Relaxed structures: Ge/GaAs0.5Sb0.5 on In0.25Ga0.75As(110)

Each layer is strained to the substrate's lattice, and an alloy is one quasirandom cell.

Bulk GaAs0.5Sb0.5, strained in its (110) plane (8 As, 16 Ga and 8 Sb atoms), relaxed in r2SCAN+rVV10:
32
Lattice="8.1459 0 0 0 11.52 0 0 0 8.4266" pbc="T T T"
Ga 3.966 0.016 0.941
Ga 0.086 0.119 1.043
As 2.009 4.25 1.03
As 6.146 4.256 1.018
Ga 4.073 5.571 1.044
Ga 0.012 5.671 0.961
As 1.992 10.13 1.007
Sb 6.132 10.106 1.021
Ga 6.219 2.893 3.046
Ga 2.029 8.772 3.036
As 0.04 1.48 3.123
Sb 4.054 1.46 3.137
Sb 0.033 7.14 3.139
Sb 4.029 7.137 3.122
Ga 1.947 2.981 3.159
Ga 6.104 8.659 3.17
Ga 0.011 0.221 5.262
As 1.991 4.244 5.3
Sb 6.13 4.262 5.284
Ga 3.947 5.67 5.262
Sb 2.008 10.111 5.292
Sb 6.147 10.117 5.312
Ga 4.072 0.122 5.397
Ga 0.104 5.77 5.377
As 0.024 1.479 7.399
As 4.041 1.491 7.417
Ga 2.022 2.892 7.386
As 0.051 7.123 7.414
Sb 4.048 7.135 7.399
Ga 6.232 8.537 7.379
Ga 6.114 2.81 7.471
Ga 1.938 8.655 7.479

A superlattice of the two layers (16 As, 32 Ga, 64 Ge and 16 Sb atoms), relaxed in r2SCAN:
128
Lattice="8.1459 0 0 0 11.52 0 0 0 32.7163" pbc="T T T"
Ge 0.002 0.03 0.993
Ge 2.028 4.323 0.959
Ge 6.122 4.318 0.984
Ge 0.004 5.747 1.028
Ge 2.016 10.127 0.969
Ge 6.129 10.116 0.953
Ge 4.069 11.514 0.987
Ge 4.075 5.687 1.106
Ge 4.078 1.499 2.95
Ge 8.144 1.507 2.969
Ge 2.033 2.912 2.967
Ge 6.116 2.921 2.993
Ge 4.077 7.271 2.983
Ge 8.143 7.278 2.959
Ge 2.036 8.694 2.97
Ge 6.11 8.704 2.968
Ge 0.001 0.029 4.945
Ge 4.073 0.037 4.939
Ge 2.04 4.378 4.95
Ge 0.001 5.8 4.936
Ge 6.107 4.381 4.969
Ge 4.073 5.809 4.963
Ge 2.04 10.131 4.966
Ge 6.108 10.133 4.964
Ge 0.001 1.497 6.931
Ge 4.072 1.499 6.924
Ge 2.036 2.923 6.939
Ge 0.002 7.251 6.927
Ge 4.072 7.253 6.949
Ge 6.11 8.674 6.942
Ge 6.11 2.921 6.95
Ge 2.037 8.678 6.953
Ge 0 0.044 8.924
Ge 4.073 0.041 8.909
Ge 2.035 4.369 8.935
Ge 6.111 4.371 8.94
Ge 0.001 5.796 8.913
Ge 4.072 5.793 8.926
Ge 2.035 10.14 8.936
Ge 6.111 10.141 8.914
Ge 4.076 1.488 10.9
Ge 8.143 1.487 10.924
Ge 2.037 2.907 10.924
Ge 6.109 2.916 10.931
Ge 4.075 7.264 10.893
Ge 8.143 7.262 10.888
Ge 2.036 8.682 10.923
Ge 6.11 8.689 10.895
Ge 0 0.04 12.923
Ge 4.073 0.049 12.895
Ge 2.039 4.398 12.888
Ge 6.105 4.392 12.908
Ge 0.005 5.804 12.865
Ge 4.066 5.815 12.87
Ge 2.04 10.145 12.912
Ge 6.106 10.137 12.885
Ge 2.034 2.902 14.845
Ge 6.113 8.569 14.779
Ge 0.018 1.488 14.92
Ge 4.054 1.485 14.893
Ge 6.111 2.869 14.852
Ge 0.011 7.198 14.879
Ge 4.062 7.192 14.895
Ge 2.031 8.634 14.862
Ga 3.97 0.01 16.823
Ga 0.003 5.687 16.793
Ga 4.072 5.653 16.793
Ga 0.094 0.094 16.922
As 2.021 4.27 16.908
As 6.128 4.265 16.875
As 2.014 10.078 16.879
Sb 6.122 10.074 16.921
Ga 6.21 2.849 18.892
Ga 2.033 8.706 18.903
As 0.04 1.438 19.005
Sb 4.051 1.413 19.032
Ga 1.953 2.943 19.025
Sb 0.041 7.071 19.025
Sb 4.027 7.07 18.983
Ga 6.107 8.578 19.041
Ga 0.009 0.183 21.138
Sb 6.135 4.21 21.139
Ga 3.949 5.613 21.13
Sb 2.004 10.069 21.145
As 1.991 4.193 21.171
Sb 6.149 10.072 21.165
Ga 4.071 0.074 21.283
Ga 0.106 5.718 21.263
Ga 6.231 8.495 23.235
As 0.024 1.428 23.272
As 4.042 1.44 23.298
Ga 2.024 2.84 23.251
Ga 6.115 2.758 23.324
As 0.047 7.08 23.29
Sb 4.047 7.09 23.259
Ga 1.936 8.609 23.327
Ga 3.967 11.486 25.246
Ga 0.085 0.062 25.332
As 2.008 4.208 25.309
As 6.144 4.212 25.29
Ga 4.072 5.527 25.334
Ga 0.009 5.626 25.262
As 1.994 10.078 25.281
Sb 6.131 10.05 25.315
Ga 6.217 2.843 27.308
Ga 2.031 8.722 27.304
As 0.04 1.437 27.396
Sb 4.051 1.415 27.434
Ga 1.946 2.938 27.429
Sb 0.037 7.088 27.443
Sb 4.027 7.081 27.424
Ga 6.104 8.601 27.464
Ga 0.007 0.172 29.526
Sb 6.135 4.194 29.548
As 1.985 4.183 29.576
Ga 3.953 5.598 29.564
Sb 2.002 10.06 29.55
Sb 6.151 10.065 29.601
Ga 4.072 0.06 29.685
Ga 0.094 5.715 29.685
As 0.01 1.443 31.66
As 4.059 1.443 31.703
Ga 2.029 2.88 31.691
As 0.026 7.13 31.703
Sb 4.061 7.146 31.659
Ga 6.112 2.815 31.774
Ga 6.223 8.609 31.762
Ga 1.937 8.65 31.761
